Relaxed crystal structures

CaCoPt2Si2 (Cmmm), relaxed in r2SCAN:
{"group": "Cmmm", "cell": {"a": 5.558, "b": 9.107, "c": 3.686}, "sites": [["Ca", "2a", 0, 0, 0], ["Co", "2c", 0.5, 0, 0.5], ["Pt", "4f", 0.25, 0.25, 0.5], ["Si", "4i", 0, 0.3559, 0]]}

ThCoSi (P4/nmm), relaxed in r2SCAN:
{"group": "P4/nmm", "origin": 2, "cell": {"a": 4.124, "c": 6.726}, "sites": [["Th", "2c", 0.25, 0.25, 0.6885], ["Co", "2a", 0.75, 0.25, 0], ["Si", "2c", 0.25, 0.25, 0.1782]]}

Tc3CoSi2 (P4/mmm), relaxed in PBE:
{"group": "P4/mmm", "cell": {"a": 2.885, "c": 9.19}, "sites": [["Co", "1a", 0, 0, 0], ["Si", "2h", 0.5, 0.5, 0.1462], ["Tc", "2g", 0, 0, 0.306], ["Tc", "1d", 0.5, 0.5, 0.5]]}

FeCoSi4 (P4/mmm), relaxed in r2SCAN:
{"group": "P4/mmm", "cell": {"a": 3.787, "c": 5.287}, "sites": [["Fe", "1a", 0, 0, 0], ["Co", "1d", 0.5, 0.5, 0.5], ["Si", "4i", 0, 0.5, 0.2493]]}

Th2CoIrSi2 (Cm), relaxed in r2SCAN:
{"group": "Cm", "cell": {"a": 14.681, "b": 4.099, "c": 8.381, "beta": 106.67}, "sites": [["Th", "2a", 0, 0, 0], ["Th", "2a", 0.001, 0, 0.4977], ["Th", "2a", 0.251, 0, 0.8719], ["Th", "2a", 0.2562, 0, 0.3739], ["Co", "2a", 0.4104, 0, 0.7146], ["Co", "2a", 0.4109, 0, 0.1858], ["Ir", "2a", 0.6594, 0, 0.5808], ["Ir", "2a", 0.6626, 0, 0.0773], ["Si", "2a", 0.5732, 0, 0.786], ["Si", "2a", 0.5761, 0, 0.2857], ["Si", "2a", 0.8343, 0, 0.661], ["Si", "2a", 0.8362, 0, 0.1686]]}

Th2CoOsSi2 (Imm2), relaxed in r2SCAN:
{"group": "Imm2", "cell": {"a": 4.208, "b": 4.114, "c": 13.976}, "sites": [["Th", "2a", 0, 0, 0], ["Th", "2b", 0, 0.5, 0.2495], ["Co", "2a", 0, 0, 0.5905], ["Os", "2b", 0, 0.5, 0.8419], ["Si", "2a", 0, 0, 0.4265], ["Si", "2b", 0, 0.5, 0.6665]]}

LaCoIr2Si2 (Cmmm), relaxed in PBE:
{"group": "Cmmm", "cell": {"a": 5.664, "b": 9.338, "c": 3.652}, "sites": [["La", "2a", 0, 0, 0], ["Co", "2c", 0.5, 0, 0.5], ["Ir", "4f", 0.25, 0.25, 0.5], ["Si", "4i", 0, 0.347, 0]]}

ThCoIr2Si2 (Cmmm), relaxed in r2SCAN:
{"group": "Cmmm", "cell": {"a": 5.59, "b": 9.162, "c": 3.673}, "sites": [["Th", "2a", 0, 0, 0], ["Co", "2c", 0.5, 0, 0.5], ["Ir", "4f", 0.25, 0.25, 0.5], ["Si", "4i", 0, 0.3494, 0]]}

TcCoAlSi (F-43m), relaxed in PBEsol:
{"group": "F-43m", "cell": {"a": 5.76}, "sites": [["Co", "4a", 0, 0, 0], ["Tc", "4b", 0.5, 0.5, 0.5], ["Si", "4c", 0.25, 0.25, 0.25], ["Al", "4d", 0.75, 0.75, 0.75]]}

CoAlSi (P4/nmm), relaxed in r2SCAN:
{"group": "P4/nmm", "origin": 2, "cell": {"a": 3.877, "c": 5.445}, "sites": [["Si", "2a", 0.75, 0.25, 0], ["Al", "2b", 0.75, 0.25, 0.5], ["Co", "2c", 0.25, 0.25, 0.2234]]}

Co2AlSi3 (P-4m2), relaxed in r2SCAN:
{"group": "P-4m2", "cell": {"a": 3.808, "c": 5.391}, "sites": [["Al", "1a", 0, 0, 0], ["Si", "1b", 0.5, 0.5, 0], ["Si", "1c", 0.5, 0.5, 0.5], ["Si", "1d", 0, 0, 0.5], ["Co", "2g", 0, 0.5, 0.2627]]}
